Relaxed surfaces of Sc4In2N (I4/mmm)

Miller indices refer to the conventional cell with roughly a = 4.4 Å, c = 15.0 Å. A slab's termination, or an adsorbate's site, needn't be the most stable one. Unless it was free, the lattice is the bulk crystal's, which may come from another functional.

A (001) slab (4 In, 2 N and 8 Sc atoms), relaxed in r2SCAN+rVV10:
14
Lattice="4.3744 0 0 0 4.3744 0 0 0 27.0812" pbc="T T F"
Sc 0 0 7.602
In 2.187 2.187 7.677
N 0 0 9.808
Sc 2.187 0 9.819
Sc 0 2.187 9.819
In 2.187 2.187 11.907
Sc 0 0 12.155
Sc 2.187 2.187 14.927
In 0 0 15.174
Sc 2.187 0 17.263
Sc 0 2.187 17.263
N 2.187 2.187 17.273
In 0 0 19.405
Sc 2.187 2.187 19.48

A (101) slab (8 In, 4 N and 16 Sc atoms), relaxed in r2SCAN+rVV10 with the first 12 atoms held:
28
Lattice="4.3744 0 0 -2.1872 7.787 0 0 0 30.8467" pbc="T T F"
Sc 0 5.33 12.309
N 2.187 5.33 12.309
Sc 2.187 7.589 12.971
In 0 2.694 13.817
Sc 2.187 4.715 14.409
In 0 6.736 15
Sc 2.187 1.842 15.847
Sc 0 4.101 16.508
N 2.187 4.101 16.508
Sc 2.187 6.36 17.169
In 0 1.466 18.015
Sc 2.187 3.487 18.607
Sc 2.187 4.562 7.634
Sc 0 6.73 8.009
N 2.187 6.651 8.111
Sc 0 1.003 8.996
In 0 3.974 9.526
Sc 2.187 5.992 10.244
In 2.187 0.193 10.817
Sc 2.187 3.103 11.659
In 0 5.554 19.148
Sc 2.187 0.652 19.963
Sc 0 2.899 20.715
N 2.187 2.957 20.845
Sc 2.187 5.22 21.079
In 0 0.364 22.297
In 0 6.302 22.66
Sc 2.187 2.274 22.785

A (321) slab (18 In, 9 N and 36 Sc atoms), relaxed in r2SCAN+rVV10 with the first 23 atoms held:
63
Lattice="8.0883 0 0 2.1738 14.6211 0 0 0 25.613" pbc="T T F"
In 2.594 7.593 10.907
Sc 7.497 1.069 11.078
In 6.485 9.167 11.248
Sc 9.27 10.294 11.492
Sc 6.314 3.863 11.682
N 3.357 11.173 11.682
Sc 5.532 12.053 11.873
In 8.316 13.18 12.117
Sc 5.131 6.656 12.287
In 1.946 0.133 12.457
Sc 4.73 1.259 12.701
N 6.905 2.139 12.892
Sc 3.948 9.45 12.892
Sc 0.992 3.019 13.082
In 3.777 4.145 13.326
Sc 2.765 12.243 13.496
In 7.668 5.719 13.667
Sc 2.365 6.846 13.911
Sc 7.497 0.415 14.101
N 4.54 7.726 14.101
Sc 6.715 8.605 14.291
In 9.499 9.732 14.535
Sc 6.314 3.208 14.706
Sc 2.817 13.384 7.557
Sc 2.939 8.427 7.651
Sc 7.572 1.578 8.042
N 4.736 9.078 8.104
Sc 6.396 10.282 8.115
In 9.427 11.003 8.334
Sc 6.323 4.604 8.69
In 5.271 12.776 8.906
In 8.402 8.373 9.069
Sc 8.053 13.73 9.176
N 10.227 14.56 9.194
Sc 5.301 7.415 9.281
In 5.014 2.069 9.524
Sc 2.204 0.885 9.585
Sc 3.915 10.211 9.825
In 0.776 3.538 9.896
Sc 3.611 4.733 10.261
N 5.787 5.601 10.424
Sc 2.738 12.911 10.531
Sc 7.954 6.231 10.89
Sc 8.002 12.653 14.871
In 5.248 11.316 15.058
Sc 5.143 6.004 15.434
N 2.084 13.299 15.366
Sc 4.24 14.166 15.554
In 4.902 0.73 15.874
Sc 3.919 8.698 15.931
Sc 3.442 3.347 16.056
In 0.676 2.188 16.341
N 5.829 4.263 16.523
Sc 2.536 11.483 16.539
Sc 7.887 5.167 16.596
In 7.559 10.606 16.794
In 2.588 6.084 16.861
Sc 9.569 14.281 17.099
In 6.485 7.886 17.424
Sc 1.402 8.584 17.628
Sc 6.166 2.73 17.685
N 3.079 9.777 17.669
Sc 4.886 10.382 18.168

A (112) slab (16 In, 8 N and 32 Sc atoms), relaxed in r2SCAN+rVV10:
56
Lattice="8.0883 0 0 0 12.3727 0 0 0 26.3322" pbc="T T F"
N 0.454 0 8.011
In 1.954 3.264 8.28
In 1.954 9.108 8.28
Sc 2.275 0 8.638
Sc 7.567 1.565 8.736
Sc 2.379 6.186 8.677
Sc 7.567 10.807 8.736
Sc 7.501 4.622 8.869
Sc 7.501 7.751 8.869
In 5.084 0 9.457
In 5.091 6.186 9.465
Sc 4.617 3.092 9.61
Sc 4.617 9.281 9.61
N 6.879 3.127 10.226
N 6.879 9.246 10.226
In 0.757 6.186 11.127
In 0.754 0 11.206
Sc 0.969 3.064 11.175
Sc 0.969 9.308 11.175
Sc 6.343 1.543 11.699
Sc 6.343 10.829 11.699
Sc 6.321 4.635 11.752
Sc 6.321 7.737 11.752
Sc 3.593 0 12.249
Sc 3.602 6.186 12.213
In 3.75 3.09 12.422
In 3.75 9.283 12.422
N 5.727 0 13.163
N 5.719 6.186 13.169
In 7.695 3.096 13.91
In 7.695 9.276 13.91
Sc 7.843 0 14.12
Sc 7.852 6.186 14.084
Sc 5.124 1.551 14.58
Sc 5.102 4.643 14.633
Sc 5.102 7.73 14.633
Sc 5.124 10.822 14.58
In 2.602 6.186 15.126
In 2.6 0 15.205
Sc 2.388 3.122 15.157
Sc 2.388 9.251 15.157
N 4.566 3.059 16.107
N 4.566 9.313 16.107
Sc 6.828 3.095 16.722
Sc 6.828 9.278 16.722
In 6.354 0 16.867
In 6.361 6.186 16.875
Sc 3.944 1.564 17.463
Sc 3.944 10.808 17.463
Sc 3.878 4.621 17.596
Sc 3.878 7.752 17.596
Sc 0.977 0 17.655
Sc 1.082 6.186 17.694
In 1.402 2.922 18.052
In 1.402 9.451 18.052
N 2.903 6.186 18.321

A (314) slab (32 In, 16 N and 64 Sc atoms), relaxed in r2SCAN+rVV10 with the first 46 atoms held:
112
Lattice="13.833 0 0 -2.7666 15.9383 0 0 0 25.2781" pbc="T T F"
Sc 3.458 1.201 10.693
Sc 10.375 1.201 10.693
Sc 2.075 9.17 10.693
Sc 8.991 9.17 10.693
In 11.066 6.955 10.776
In 9.683 14.924 10.776
Sc 4.15 6.722 10.862
Sc 2.767 14.691 10.862
N 1.383 1.441 11.342
N 0 9.41 11.342
Sc 11.066 4.128 11.822
Sc 9.683 12.098 11.822
In 4.15 3.896 11.908
In 2.767 11.865 11.908
Sc 6.225 1.681 11.99
Sc 13.141 1.681 11.99
Sc 4.842 9.65 11.99
Sc 11.758 9.65 11.99
In 6.917 7.435 12.073
In 5.533 15.404 12.073
Sc 0 7.202 12.159
Sc -1.383 15.171 12.159
N 11.066 1.921 12.639
N 9.683 9.89 12.639
Sc 6.917 4.609 13.119
Sc 5.533 12.578 13.119
In 0 4.376 13.205
In -1.383 12.345 13.205
Sc 2.075 2.161 13.288
Sc 8.991 2.161 13.288
Sc 0.692 10.13 13.288
Sc 7.608 10.13 13.288
In 2.767 7.915 13.37
In 1.383 15.884 13.37
Sc 9.683 7.683 13.456
Sc 8.3 15.652 13.456
N 6.917 2.401 13.936
N 5.533 10.37 13.936
Sc 2.767 5.089 14.416
Sc 1.383 13.058 14.416
In 9.683 4.856 14.503
In 8.3 12.825 14.503
Sc 4.842 2.641 14.585
Sc 11.758 2.641 14.585
Sc 3.458 10.61 14.585
Sc 10.375 10.61 14.585
N 10.816 15.466 7.929
Sc 11.703 0.171 8.031
Sc 4.9 0.18 8.14
Sc 10.252 8.122 8.066
Sc 3.529 8.16 8.127
Sc 9.632 2.714 8.24
In 5.609 5.934 8.174
Sc 8.229 10.618 8.221
In 4.247 13.906 8.181
Sc 11.155 13.675 8.61
N 9.703 0.678 8.713
In 3.238 4.339 8.724
N 8.357 8.513 8.715
In 1.872 12.3 8.711
Sc 12.472 5.58 8.757
In 11.077 10.767 9.148
Sc 7.641 0.609 9.249
Sc 0.764 0.728 9.186
In 12.458 2.812 9.23
Sc 5.84 3.139 9.329
Sc 6.255 8.56 9.275
Sc 4.471 11.109 9.323
In 1.367 6.526 9.387
Sc -0.62 8.721 9.358
In 0.059 14.473 9.504
Sc 8.302 6.267 9.64
Sc 6.909 14.239 9.722
N 5.54 0.974 9.962
N 4.158 8.936 9.96
In 8.337 3.456 10.699
Sc 1.215 3.66 10.701
In 6.975 11.401 10.68
Sc -0.171 11.649 10.692
Sc 7.088 0.162 14.586
In -0.059 0.41 14.598
Sc 5.701 8.151 14.577
In -1.421 8.355 14.579
N 2.758 2.875 15.318
N 1.377 10.837 15.316
Sc 12.448 5.545 15.638
Sc 11.074 13.511 15.557
In 4.091 13.276 15.774
Sc 7.537 3.09 15.921
In 5.55 5.285 15.891
Sc 1.077 8.672 15.949
Sc 2.445 0.702 15.955
Sc 0.661 3.251 16.003
In 8.292 8.999 16.048
Sc -0.725 11.202 16.029
In 9.672 1.044 16.131
Sc 6.152 11.083 16.092
Sc 8.277 6.231 16.521
N 12.393 3.298 16.563
In 3.679 7.472 16.554
N 11.047 11.133 16.565
In 2.278 15.449 16.567
Sc 6.828 14.074 16.668
Sc 11.117 9.097 17.038
Sc 12.52 1.193 17.057
In 1.308 5.877 17.104
Sc 2.017 11.631 17.138
In -0.097 13.843 17.097
Sc 3.387 3.651 17.151
Sc 10.497 3.689 17.212
Sc 9.047 11.64 17.247
N 7.167 12.284 17.349

A (312) slab (16 In, 8 N and 32 Sc atoms), relaxed in r2SCAN+rVV10 with the first 20 atoms held:
56
Lattice="8.0883 0 0 3.3567 12.9987 0 0 0 25.7816" pbc="T T F"
In 8.851 3.222 11.234
Sc 6.715 9.805 11.279
Sc 7.497 0.521 11.531
Sc 5.131 7.02 11.531
Sc 3.548 4.236 11.782
In 9.499 10.818 11.827
N 5.723 5.027 12.211
Sc 7.897 5.819 12.639
In 5.302 12.235 12.594
Sc 6.314 3.034 12.891
Sc 3.948 9.534 12.891
Sc 4.73 0.25 13.142
In 2.594 6.833 13.188
N 6.905 1.042 13.571
Sc 0.992 1.833 13.999
In 6.485 8.249 13.954
Sc 5.131 5.548 14.251
Sc 10.854 12.047 14.251
In 3.777 2.847 14.548
Sc 9.27 9.263 14.503
Sc 4 12.565 7.522
Sc 5.093 3.401 7.823
N 7.009 3.919 8.233
In 6.409 11.257 8.494
Sc 8.906 4.824 8.643
In 8.819 9.624 8.737
Sc 7.583 2.018 8.826
Sc 5.15 8.45 8.834
In 3.707 5.757 9.055
Sc 9.189 12.492 9.151
N 3.344 12.948 9.423
In 7.679 7.248 9.897
Sc 2.17 0.812 9.987
Sc 6.317 4.634 10.155
Sc 3.907 10.971 10.153
In 4.958 1.891 10.459
Sc 2.427 8.049 10.571
N 4.51 8.995 10.774
N 3.35 10.019 15.037
In 7.746 4.265 15.151
Sc 5.403 10.934 15.258
Sc 6.324 1.58 15.592
Sc 2.493 5.321 15.84
Sc 4.013 8.013 15.821
In 8.298 11.885 15.95
N 4.685 5.973 16.338
Sc 6.798 6.623 16.481
Sc 3.173 1.055 16.593
In 0.503 0.141 16.935
Sc 10.712 10.501 16.975
Sc 5.113 3.958 17.123
In 7.185 9.45 17.075
In 9.517 7.714 17.32
Sc 8.436 3.042 17.588
N 6.518 2.731 18.008
Sc 6.025 0.913 18.424

A (211) slab (12 In, 6 N and 24 Sc atoms), relaxed in r2SCAN+rVV10 with the first 16 atoms held:
42
Lattice="8.0883 0 0 -3.5487 9.115 0 0 0 26.1474" pbc="T T F"
In -0.42 5.085 10.938
Sc 2.365 6.169 11.329
Sc 6.314 2.458 11.635
N 4.54 7.016 11.635
Sc -1.374 7.862 11.94
In 1.411 8.947 12.332
Sc 5.131 5.147 12.605
In 0.763 1.347 12.878
Sc 3.548 2.431 13.269
N 5.723 3.278 13.575
Sc 3.948 7.835 13.575
Sc -0.191 4.124 13.88
In 2.594 5.208 14.271
Sc 6.314 1.409 14.545
In -1.603 6.724 14.818
Sc 1.182 7.808 15.209
Sc 3.927 4.857 7.514
Sc 7.537 0.785 7.842
N 5.848 5.366 7.861
Sc -0.382 6.354 8.177
In 2.536 7.342 8.389
Sc 6.383 3.541 8.734
In -1.607 8.941 9.047
Sc 4.756 0.818 9.415
N 6.924 1.641 9.638
Sc 5.128 6.308 9.702
Sc 0.981 2.489 10.076
In 3.802 3.589 10.312
Sc 3.93 8.893 10.686
Sc 5.097 4.095 15.481
N 3.365 8.633 15.595
Sc 0.92 0.456 15.662
In 3.744 1.538 16.314
Sc 4.014 6.783 16.678
In -0.455 2.833 16.918
Sc 2.235 4.13 16.926
Sc 6.273 0.28 17.454
N 4.734 4.911 17.472
Sc -1.179 5.542 17.467
In -0.897 8.423 17.761
In 1.462 6.766 18.21
Sc 5.031 3.238 18.421

A (213) slab (24 In, 12 N and 48 Sc atoms), relaxed in r2SCAN+rVV10:
84
Lattice="8.0883 0 0 2.3658 19.4193 0 0 0 25.926" pbc="T T F"
Sc 9.978 17.348 7.583
Sc 7.1 15.885 7.96
In 1.942 2.689 8.228
Sc 4.801 19.26 8.177
In 3.225 12.534 8.311
Sc 7.55 1.055 8.363
In 7.549 18.761 8.448
Sc 8.771 10.881 8.47
N 9.191 15.719 8.457
N 8.417 5.807 8.84
Sc 7.522 4.062 9.148
In 4.393 10.034 9.169
Sc 8.844 13.755 9.236
Sc 2.185 5.662 9.374
Sc 3.411 15.383 9.439
Sc 4.616 2.31 9.521
Sc 6.008 12.48 9.457
Sc 7.436 7.142 9.895
N 6.892 2.07 10.098
In 1.922 8.725 10.091
In 5.013 5.265 10.249
N 8.095 11.885 10.184
In 3.119 18.287 10.23
Sc 8.733 16.673 10.393
In 6.171 15.114 10.547
Sc 0.971 1.871 11.015
Sc 7.43 9.999 11.116
Sc 6.322 0.206 11.161
Sc 2.123 11.633 11.205
Sc 5.989 18.015 11.265
Sc 4.621 8.12 11.358
In 0.762 4.795 11.893
N 6.869 8.059 11.925
In 2.006 14.577 11.922
Sc 6.337 3.146 11.962
Sc 7.529 12.948 12.09
N 8.085 17.766 12.142
In 3.739 1.486 12.237
In 4.948 11.268 12.168
Sc 6.352 6.083 12.773
Sc 9.024 7.732 12.793
Sc 3.591 4.49 12.867
Sc 4.787 14.234 13.133
Sc 2.131 17.477 13.059
Sc 7.458 15.884 13.153
In 7.706 1.061 13.689
N 5.726 4.201 13.784
Sc 6.282 9.019 13.836
In 8.862 10.699 13.758
In 3.717 7.39 14.004
N 6.942 13.907 14.001
In 4.96 17.171 14.033
Sc 7.474 18.821 13.964
Sc 9.19 13.846 14.568
Sc 7.822 3.952 14.661
Sc 3.6 10.333 14.721
Sc 5.123 2.341 14.765
Sc 6.381 11.967 14.81
Sc 2.385 0.676 14.911
In 7.64 6.853 15.379
Sc 5.078 5.294 15.533
In 2.603 3.679 15.696
N 5.715 10.081 15.743
In 8.798 16.701 15.677
N 4.553 0.477 15.828
In 3.801 13.242 15.835
Sc 6.375 14.825 16.031
Sc 6.829 0.237 16.405
Sc 2.311 6.584 16.487
Sc 7.803 9.486 16.469
Sc 3.537 16.304 16.552
Sc 4.967 8.212 16.69
In 9.417 11.933 16.757
Sc 6.288 17.905 16.778
N 5.394 16.159 17.086
In 6.262 3.205 17.479
N 4.62 6.247 17.469
Sc 5.04 11.085 17.456
Sc 3.895 1.492 17.563
In 2.498 9.432 17.615
Sc 0.921 2.707 17.749
In 3.781 19.278 17.698
Sc 6.711 6.082 17.966
Sc 3.833 4.618 18.343

A (100) slab (10 In, 5 N and 20 Sc atoms), relaxed in r2SCAN+rVV10:
35
Lattice="4.3744 0 0 0 14.947 0 0 0 23.6488" pbc="T T F"
Sc 2.187 0 7.377
N 0 0 7.467
Sc 2.187 7.473 7.499
In 0 5.29 7.556
In 0 9.657 7.556
Sc 0 2.304 7.703
Sc 0 12.643 7.703
In 2.187 2.104 9.649
Sc 0 7.473 9.603
N 2.187 7.473 9.631
In 2.187 12.843 9.649
Sc 0 0 9.67
Sc 2.187 5.158 9.668
Sc 2.187 9.789 9.668
N 0 0 11.824
Sc 2.187 0 11.824
Sc 0 2.37 11.824
In 0 5.37 11.824
Sc 2.187 7.473 11.824
In 0 9.577 11.824
Sc 0 12.577 11.824
Sc 0 0 13.979
In 2.187 2.104 14
Sc 2.187 5.158 13.98
Sc 0 7.473 14.046
N 2.187 7.473 14.018
Sc 2.187 9.789 13.98
In 2.187 12.843 14
Sc 0 2.304 15.946
Sc 0 12.643 15.946
In 0 5.29 16.093
Sc 2.187 7.473 16.15
In 0 9.657 16.093
N 0 0 16.182
Sc 2.187 0 16.272

A (312) slab (16 In, 8 N and 32 Sc atoms), relaxed in r2SCAN+rVV10 with the first 21 atoms held:
56
Lattice="8.0883 0 0 3.3567 12.9987 0 0 0 25.5299" pbc="T T F"
N 5.723 5.027 10.851
In 5.302 12.235 11.234
Sc 7.897 5.819 11.279
Sc 6.314 3.034 11.531
Sc 3.948 9.534 11.531
Sc 4.73 0.25 11.782
In 2.594 6.833 11.827
N 6.905 1.042 12.211
Sc 0.992 1.833 12.639
In 6.485 8.249 12.594
Sc 5.131 5.548 12.891
Sc 10.854 12.047 12.891
Sc 9.27 9.263 13.142
In 3.777 2.847 13.188
N 3.357 10.054 13.571
In 7.668 4.263 13.954
Sc 5.532 10.846 13.999
Sc 6.314 1.562 14.251
Sc 3.948 8.062 14.251
Sc 2.365 5.277 14.503
In 8.316 11.86 14.548
Sc 7.533 1.76 7.428
Sc 5.197 8.614 7.516
Sc 9.192 12.126 8.074
N 11.245 12.937 8.085
In 7.619 7.338 8.506
In 1.93 5.675 8.716
Sc 3.982 11.096 8.699
Sc 6.302 4.606 8.835
Sc 2.303 0.78 8.894
In 5.003 1.891 8.901
Sc 2.326 8.533 9.116
N 4.55 9.026 9.409
In 8.853 3.215 9.708
Sc 6.685 9.859 10
Sc 7.518 0.543 10.206
Sc 5.108 7.031 10.174
Sc 3.604 4.107 10.598
In 9.487 10.848 10.565
N 4.56 6.071 15.024
Sc 6.621 7.017 15.228
In 0.801 0.179 15.326
Sc 2.747 10.472 15.614
Sc 3.597 1.37 15.775
Sc 5.195 4.087 15.814
In 9.468 7.854 15.852
N 5.81 2.068 16.269
Sc 8.004 2.627 16.523
In 5.37 9.334 16.719
Sc 3.878 6.652 16.949
Sc 6.216 0.14 17.01
In 8.326 5.475 17.018
Sc 8.272 10.252 17.124
In 2.617 3.829 17.269
N 10.131 11.203 17.562
Sc 3.985 11.626 17.942

A (314) slab (16 In, 8 N and 32 Sc atoms), relaxed in r2SCAN+rVV10 with the first 22 atoms held:
56
Lattice="8.0883 0 0 2.3658 13.6292 0 0 0 24.7981" pbc="T T F"
Sc 9.08 6.848 10.382
N 5.723 3.219 10.862
Sc 4.73 13.219 11.342
In 3.777 6.364 11.428
Sc 5.131 1.215 11.51
Sc 6.314 8.03 11.51
In 8.851 9.696 11.593
Sc 7.897 2.841 11.679
N 6.905 12.841 12.159
Sc 3.548 9.212 12.639
In 2.594 2.358 12.725
Sc 5.131 4.023 12.808
Sc 6.314 10.838 12.808
In 7.668 5.689 12.89
Sc 9.08 12.464 12.976
N 5.723 8.835 13.456
Sc 2.365 5.205 13.936
In 3.777 11.98 14.022
Sc 3.948 0.017 14.105
Sc 5.131 6.831 14.105
In 6.485 1.682 14.187
Sc 7.897 8.457 14.273
Sc 7.565 6.494 7.642
Sc 8.76 13.089 7.612
In 2.019 8.164 7.694
Sc 5.917 11.57 7.778
In 3.19 5.56 8.251
N 8.008 11.315 8.26
Sc 1.185 1.207 8.359
In 3.957 0.745 8.698
Sc 4.814 7.928 8.832
Sc 7.631 9.251 8.795
Sc 6.304 2.504 8.882
In 8.796 4.082 8.91
Sc 2.175 10.859 9.189
N 6.895 7.247 9.472
Sc 3.49 3.437 10.219
Sc 6.263 5.262 10.19
In 4.957 10.432 10.211
In 7.628 0.057 10.329
Sc 7.536 12.022 10.282
N 4.556 4.831 14.848
Sc 1.24 1.21 15.117
In 2.623 7.907 15.284
Sc 3.855 2.823 15.54
Sc 6.679 4.236 15.456
Sc 5.11 9.573 15.613
In 7.563 11.31 15.594
N 3.472 0.78 16.07
Sc 2.281 10.722 16.181
In 8.391 6.471 16.329
Sc 5.488 0.459 16.582
In 1.377 3.845 16.672
Sc 3.87 5.601 16.665
Sc 5.047 12.5 16.766
N 4.096 10.759 16.885

A (110) slab (8 In, 4 N and 16 Sc atoms), relaxed in r2SCAN+rVV10 with the first 14 atoms held:
28
Lattice="6.1863 0 0 -3.0932 7.4735 0 0 0 25.7261" pbc="T T F"
Sc 1.547 0 10.543
Sc 4.64 0 10.543
N 3.093 0 12.09
In 0 2.106 12.09
Sc 3.093 2.354 12.09
Sc 0 5.12 12.09
In 3.093 5.368 12.09
Sc 1.547 0 13.636
Sc 4.64 0 13.636
N 0 0 15.183
In 3.093 2.106 15.183
Sc 0 2.354 15.183
Sc 3.093 5.12 15.183
In 0 5.368 15.183
Sc 1.481 0 7.492
Sc 4.705 0 7.492
In 3.093 2.078 8.85
In 0 5.396 8.85
N 0 0 8.947
Sc 0 2.399 9.137
Sc 3.093 5.075 9.137
Sc 1.501 0 16.761
Sc 4.685 0 16.761
N 3.093 0 18.166
In 0 2.336 18.221
In 3.093 5.137 18.221
Sc 3.093 2.047 18.401
Sc 0 5.427 18.401
